Relaxed surfaces of PtS (P42/m)

Miller indices refer to the conventional cell with roughly a = 6.4 Å, c = 6.6 Å. A slab's termination, or an adsorbate's site, needn't be the most stable one. Unless it was free, the lattice is the bulk crystal's, which may come from another functional.

A (120) slab (64 Pt and 64 S atoms), relaxed in r2SCAN:
128
Lattice="13.2329 0 0 0 14.4226 0 0 0 25.7581" pbc="T T F"
Pt 0 10.967 7.76
S 4.825 8.983 7.904
S 8.408 8.983 7.904
S 1.681 9.138 7.944
S 11.552 9.138 7.944
Pt 0 6.319 8.081
S 1.583 2.174 8.234
S 4.978 2.233 8.183
S 8.255 2.233 8.183
S 11.649 2.174 8.234
Pt 3.204 7.326 8.274
Pt 10.029 7.326 8.274
Pt 3.233 3.708 8.56
Pt 9.999 3.708 8.56
Pt 3.343 10.669 8.629
Pt 9.89 10.669 8.629
Pt 1.716 -0.001 8.829
Pt 11.517 -0.001 8.829
S 5.095 12.171 8.766
S 8.138 12.171 8.766
Pt 4.816 0.029 8.852
Pt 8.417 0.029 8.852
S 4.517 5.603 8.856
S 8.716 5.603 8.856
S 1.815 5.589 9.041
S 11.418 5.589 9.041
S 1.548 12.127 8.957
S 11.685 12.127 8.957
Pt 6.616 5.765 9.435
Pt 6.616 8.598 9.428
Pt 0 8.69 9.565
Pt 6.616 2.949 9.69
Pt 0 2.866 9.768
Pt 6.616 11.59 10.447
Pt 0 11.623 10.719
S 1.793 0.241 11.109
S 11.44 0.241 11.109
S 4.792 0.263 11.079
S 8.441 0.263 11.079
S 5.065 8.138 11.159
S 8.168 8.138 11.159
Pt 4.737 5.815 11.289
Pt 8.496 5.815 11.289
S 1.515 8.144 11.255
S 11.718 8.144 11.255
Pt 3.294 2.023 11.397
Pt 9.938 2.023 11.397
S 5.099 3.48 11.44
S 8.134 3.48 11.44
Pt 1.686 5.814 11.387
Pt 11.547 5.814 11.387
S 1.471 3.472 11.497
S 11.761 3.472 11.497
Pt 3.312 9.597 11.509
Pt 9.921 9.597 11.509
Pt 3.314 12.999 11.582
Pt 9.919 12.999 11.582
S 4.844 11.318 12.004
S 8.389 11.318 12.004
S 1.839 11.313 12.121
S 11.394 11.313 12.121
Pt 6.616 14.374 12.497
Pt 0 14.319 12.56
Pt 6.616 8.63 12.82
Pt 0 8.677 12.938
Pt 6.616 2.988 13.198
Pt 0 2.934 13.261
S 4.777 5.994 13.637
S 8.456 5.994 13.637
S 1.772 5.989 13.755
S 11.461 5.989 13.755
Pt 3.303 4.308 14.176
Pt 9.93 4.308 14.176
Pt 3.305 7.711 14.249
Pt 9.928 7.711 14.249
S 1.518 13.827 14.318
S 5.145 13.835 14.262
S 8.088 13.835 14.262
S 11.715 13.827 14.318
Pt 3.322 0.862 14.361
Pt 9.911 0.862 14.361
Pt 4.931 11.493 14.371
Pt 8.302 11.493 14.371
S 5.102 9.164 14.503
S 8.131 9.164 14.503
Pt 1.879 11.492 14.469
Pt 11.353 11.492 14.469
S 4.824 2.644 14.649
S 8.409 2.644 14.649
S 1.552 9.169 14.599
S 11.681 9.169 14.599
S 1.825 2.621 14.679
S 11.408 2.621 14.679
Pt 6.616 5.684 15.039
Pt 0 5.717 15.311
Pt 6.616 0.018 15.99
Pt 0 14.358 16.068
Pt 6.616 8.617 16.193
Pt 0 8.71 16.33
Pt 0 11.542 16.323
S 4.802 11.719 16.717
S 8.431 11.719 16.717
S 5.068 5.18 16.801
S 8.164 5.18 16.801
Pt 1.8 2.855 16.906
Pt 4.9 2.885 16.929
Pt 8.333 2.885 16.929
Pt 11.433 2.855 16.906
S 2.1 11.705 16.902
S 11.133 11.705 16.902
S 1.521 5.136 16.992
S 11.711 5.136 16.992
Pt 3.274 6.638 17.129
Pt 9.959 6.638 17.129
Pt 3.383 13.599 17.198
Pt 9.85 13.599 17.198
S 5.033 0.71 17.524
S 8.2 0.71 17.524
Pt 3.412 9.981 17.484
Pt 9.821 9.981 17.484
S 1.639 0.651 17.575
S 11.594 0.651 17.575
Pt 6.616 10.989 17.678
S 4.935 8.17 17.814
S 8.298 8.17 17.814
S 1.791 8.324 17.854
S 11.441 8.324 17.854
Pt 6.616 6.34 17.998

A (120) slab (32 Pt and 32 S atoms), relaxed in r2SCAN with the first 28 atoms held:
64
Lattice="6.6164 0 0 0 14.4226 0 0 0 25.2209" pbc="T T F"
S 1.501 13.869 10.669
S 5.115 13.869 10.669
Pt 3.308 7.748 10.848
Pt 3.308 4.327 10.9
Pt 1.654 11.538 10.9
Pt 4.962 11.538 10.9
Pt 3.308 0.905 10.951
S 1.501 9.207 11.131
S 5.115 9.207 11.131
S 1.807 2.654 11.453
S 4.81 2.654 11.453
Pt 0 5.718 11.805
Pt 0 0 12.342
Pt 0 8.705 12.879
S 1.807 11.769 13.231
S 4.81 11.769 13.231
S 1.501 5.216 13.553
S 5.115 5.216 13.553
Pt 3.308 13.518 13.733
Pt 1.654 2.885 13.784
Pt 4.962 2.885 13.784
Pt 3.308 6.674 13.836
Pt 3.308 10.096 13.784
S 1.501 0.553 14.015
S 5.115 0.553 14.015
S 1.807 8.423 14.338
S 4.81 8.423 14.338
Pt 0 11.487 14.689
S 1.772 0.28 7.396
S 4.844 0.28 7.396
Pt 0 12.02 7.687
S 1.567 7.969 7.765
S 5.049 7.969 7.765
Pt 3.308 12.985 7.879
Pt 3.308 1.948 8.045
S 1.534 3.432 8.19
S 5.082 3.432 8.19
Pt 1.752 5.72 8.239
Pt 4.865 5.72 8.239
Pt 3.308 9.415 8.172
S 1.879 11.283 8.599
S 4.737 11.283 8.599
Pt 0 0.015 8.936
Pt 0 8.61 9.38
Pt 0 2.872 9.892
S 1.829 6.003 10.437
S 4.787 6.003 10.437
Pt 0 5.775 15.313
Pt 0 0.057 15.734
S 1.906 3.126 16.104
S 4.711 3.126 16.104
Pt 3.308 4.985 16.525
S 1.531 10.992 16.462
S 5.086 10.992 16.462
Pt 1.678 8.649 16.565
Pt 4.938 8.649 16.565
Pt 3.308 12.472 16.67
Pt 3.308 1.483 16.909
S 1.559 6.412 16.932
S 5.057 6.412 16.932
Pt 0 2.525 17.019
S 1.72 14.066 17.338
S 4.896 14.066 17.338
Pt 0 12.284 17.576

A (101) slab (24 Pt and 24 S atoms), relaxed in r2SCAN:
48
Lattice="6.45 0 0 0 9.2401 0 0 0 27.807" pbc="T T F"
S 5.065 9.064 7.344
S 4.531 4.497 7.354
Pt 4.794 6.817 7.397
Pt 3.423 1.125 8.387
Pt 6.365 3.589 8.415
S 1.265 7.374 9.075
Pt 0.054 0.114 9.195
S 1.991 2.785 9.172
Pt 3.176 4.752 9.282
S 5.231 1.989 9.426
S 4.422 6.651 9.557
Pt 3.008 8.259 10.401
Pt 6.445 5.964 10.486
S 1.235 0.328 11.188
S 1.97 4.949 11.244
Pt 1.657 2.623 11.476
Pt 4.786 2.343 11.71
S 4.463 0.024 11.953
S 5.188 4.629 11.978
Pt 6.445 8.281 12.72
Pt 3.412 5.948 12.79
S 1.978 7.537 13.75
S 1.242 2.907 13.758
Pt 3.225 0.235 13.904
Pt 0 4.855 13.904
S 5.208 6.804 14.049
S 4.472 2.174 14.057
Pt 3.038 3.763 15.017
Pt 0.005 1.43 15.087
S 1.262 5.082 15.829
S 1.987 0.447 15.854
Pt 1.664 7.368 16.097
Pt 4.793 7.088 16.331
S 5.215 0.143 16.619
S 4.48 4.762 16.563
Pt 0.005 3.747 17.321
Pt 3.442 1.452 17.406
S 2.028 3.06 18.25
S 1.219 7.722 18.381
Pt 3.274 4.959 18.525
Pt 6.396 0.357 18.612
S 4.459 6.926 18.635
S 5.185 2.337 18.732
Pt 0.085 6.121 19.392
Pt 3.027 8.586 19.42
Pt 1.656 2.894 20.41
S 1.385 0.647 20.463
S 1.919 5.214 20.453

A (121) slab (32 Pt and 32 S atoms), relaxed in r2SCAN:
64
Lattice="9.2401 0 0 0.2354 11.2662 0 0 0 24.3672" pbc="T T F"
S 5.113 8.149 7.167
S 8.968 2.706 7.356
S 2.638 10.256 7.748
Pt 1.157 0.953 7.838
Pt 3.647 6.625 7.956
S 6.933 5.275 8.076
Pt 7.167 7.617 8.118
Pt 6.961 1.982 8.228
Pt 4.961 10.209 8.226
Pt 9.227 4.826 8.347
S 7.321 9.952 8.279
S 2.292 4.784 8.677
Pt 1.476 8.585 8.822
S 5.012 1.091 9.127
Pt 3.521 2.851 9.051
S 9.075 6.983 9.264
S 0.376 0.63 9.889
S 4.475 6.554 10.021
Pt 5.97 4.796 10.176
S 7.18 2.808 10.298
Pt 8.279 10.275 10.389
Pt 0.216 2.781 10.779
Pt 2.519 5.705 10.849
S 2.404 9.041 10.823
Pt 2.352 0.07 10.928
Pt 4.728 8.687 10.862
S 2.522 2.359 11.019
Pt 5.907 1.087 11.31
S 6.999 8.607 11.368
Pt 8.28 6.654 11.47
S 0.548 4.888 11.749
S 4.572 10.763 11.972
S 5.139 4.384 12.395
S 9.163 10.259 12.618
Pt 1.431 8.493 12.897
S 2.712 6.54 12.999
Pt 3.568 2.794 13.058
S 6.954 1.522 13.348
Pt 7.124 3.811 13.44
S 7.307 6.106 13.544
Pt 4.983 6.46 13.505
Pt 7.192 9.442 13.518
Pt 9.259 1.1 13.588
Pt 1.432 4.872 13.978
S 2.296 1.072 14.069
Pt 3.74 10.351 14.191
S 5.235 8.593 14.346
S 9.1 3.25 14.478
S 0.636 8.164 15.103
S 4.463 2.789 15.24
Pt 5.955 1.03 15.317
Pt 8.234 6.562 15.545
S 7.419 10.363 15.69
Pt 0.484 10.321 16.02
Pt 2.514 1.899 16.139
Pt 4.75 4.938 16.141
S 2.39 5.195 16.089
Pt 2.543 7.53 16.249
S 2.778 9.872 16.291
Pt 6.064 8.522 16.411
Pt 8.319 2.928 16.529
S 7.073 4.891 16.619
S 0.507 1.175 17.011
S 4.598 6.998 17.2

A (352) slab (80 Pt and 80 S atoms), relaxed in r2SCAN:
160
Lattice="11.2686 0 0 -4.2709 23.2844 0 0 0 25.9542" pbc="T T F"
S 4.63 4.669 7.099
S 10.511 0.434 7.348
Pt 2.451 4.699 7.893
S 2.179 2.349 8.012
Pt -0.214 2.567 8.032
S 2.619 7.047 7.979
S 0.573 18.699 8.192
Pt 5.485 2.877 8.26
S 8.749 2.871 8.252
Pt 4.843 6.574 8.332
S 4.231 21.434 8.27
Pt -3.43 22.483 8.364
Pt 8.489 0.502 8.474
S 6.519 14.783 8.49
Pt 2.304 20.187 8.505
S 0.477 4.506 8.872
S 0.812 9.676 9.173
S -1.916 16.728 9.199
Pt 7.008 16.938 9.206
Pt -1.522 19.044 9.182
S -1.53 21.363 9.247
S 6.348 0.957 9.313
Pt 1.37 16.854 9.319
S 4.674 17.078 9.342
S 4.477 12.363 9.359
S 6.792 5.73 9.54
Pt 8.075 13.472 9.466
Pt 5.945 20.468 9.48
Pt 0.338 22.723 9.451
Pt 2.568 11.078 9.617
Pt 4.468 14.727 9.568
Pt -0.603 5.987 10.071
Pt 1.638 7.658 10.083
S 7.603 18.966 10.133
Pt 8.485 4.174 10.235
Pt -1.265 10.023 10.225
S 0.921 0.334 10.294
Pt 2.657 1.876 10.282
S 4.633 3.21 10.306
S 9.467 7.821 10.254
Pt 7.229 7.864 10.324
S -1.309 12.321 10.359
Pt 0.601 13.601 10.549
S 2.337 15.088 10.454
S 4.934 7.884 10.575
Pt 6.172 11.414 10.579
S 2.653 19.713 10.64
Pt 4.726 5.499 10.739
Pt 10.05 0.661 11.118
Pt 0.881 4.123 11.221
S 7.815 9.924 11.25
S 2.514 5.855 11.343
Pt 4.319 18.266 11.328
Pt 6.371 2.075 11.393
S 10.111 2.955 11.362
S 8.122 14.533 11.432
Pt -1.416 16.06 11.408
S 0.548 17.311 11.36
S 5.475 21.634 11.357
Pt -2.446 21.826 11.382
Pt 3.176 21.806 11.436
S 0.889 21.952 11.517
Pt 0.525 19.622 11.571
S 2.899 10.593 11.755
S 7.986 0.618 12.245
Pt 5.988 14.858 12.237
S 0.77 8.17 12.287
S 8.358 5.296 12.366
Pt -3.32 18.468 12.418
Pt -1.251 6.963 12.468
Pt 4.563 9.154 12.532
S 5.669 12.557 12.472
Pt -2.258 12.698 12.49
Pt 3.381 12.696 12.55
Pt 2.298 16.225 12.523
S 6.02 17.166 12.462
S -1.574 20.015 12.517
S 3.081 1.348 12.59
S 1.082 12.82 12.628
Pt 0.772 10.485 12.692
S 5.916 3.318 13.326
Pt 6.225 5.653 13.262
Pt 3.617 3.442 13.404
Pt 2.434 6.984 13.422
S 3.917 14.789 13.364
S 4.301 19.407 13.437
Pt 0.429 23.197 13.431
Pt 9.256 3.44 13.464
S 1.329 3.581 13.483
Pt 8.249 9.175 13.487
Pt 6.047 20.954 13.536
S -3.293 22.256 13.492
S -1.36 10.842 13.588
Pt 1.01 1.279 13.717
S 6.228 7.967 13.667
S -0.989 15.519 13.71
S 4.099 5.545 14.199
S 1.838 17.47 14.437
Pt 2.202 19.8 14.383
Pt 8.414 0.077 14.546
S 10.144 1.605 14.522
Pt -0.45 17.616 14.518
S 4.484 10.282 14.611
S 8.155 13.183 14.592
Pt 0.627 14.063 14.561
Pt 5.173 17.596 14.573
S -2.748 17.788 14.597
Pt -1.593 21.156 14.626
S 2.179 22.111 14.594
S -0.817 6.214 14.704
Pt 6.117 12.014 14.733
Pt 8.216 15.477 14.837
Pt 2.272 10.639 15.215
S 0.074 19.709 15.314
Pt 6.397 2.537 15.405
Pt 0.826 4.724 15.375
S 2.064 8.253 15.38
S 4.661 1.049 15.5
S 8.307 3.817 15.596
Pt -0.231 8.274 15.631
S 2.365 12.927 15.648
Pt 8.262 6.114 15.729
S 8.8 8.317 15.7
Pt -1.487 11.964 15.719
Pt 4.341 14.261 15.672
S 6.076 15.803 15.66
S 6.392 20.456 15.821
Pt 5.36 8.479 15.872
Pt 7.601 10.151 15.883
Pt 4.43 5.06 16.337
Pt 2.529 1.411 16.386
S 0.206 10.408 16.415
Pt 10.192 2.666 16.488
Pt 2.389 16.699 16.503
Pt -3.218 18.954 16.474
S 2.52 3.774 16.596
S 0.65 15.181 16.642
S -1.947 22.344 16.612
Pt 1.357 22.569 16.635
S 4.257 18.059 16.707
Pt 6.987 22.484 16.748
S 6.186 6.461 16.781
Pt 4.249 20.378 16.772
S 4.643 22.694 16.755
S 6.521 11.632 17.083
Pt 0.423 19.235 17.449
S 0.479 1.354 17.464
Pt -1.491 15.636 17.48
Pt 2.155 9.564 17.622
Pt 6.157 16.939 17.591
S -1.752 13.267 17.702
Pt 1.513 13.26 17.694
S -1.504 17.988 17.684
S 2.154 20.723 17.762
Pt 7.212 13.571 17.922
S 4.819 13.788 17.942
S 4.378 9.09 17.976
Pt 4.547 11.438 18.061
S 7.755 15.704 18.606
S 2.368 11.469 18.855
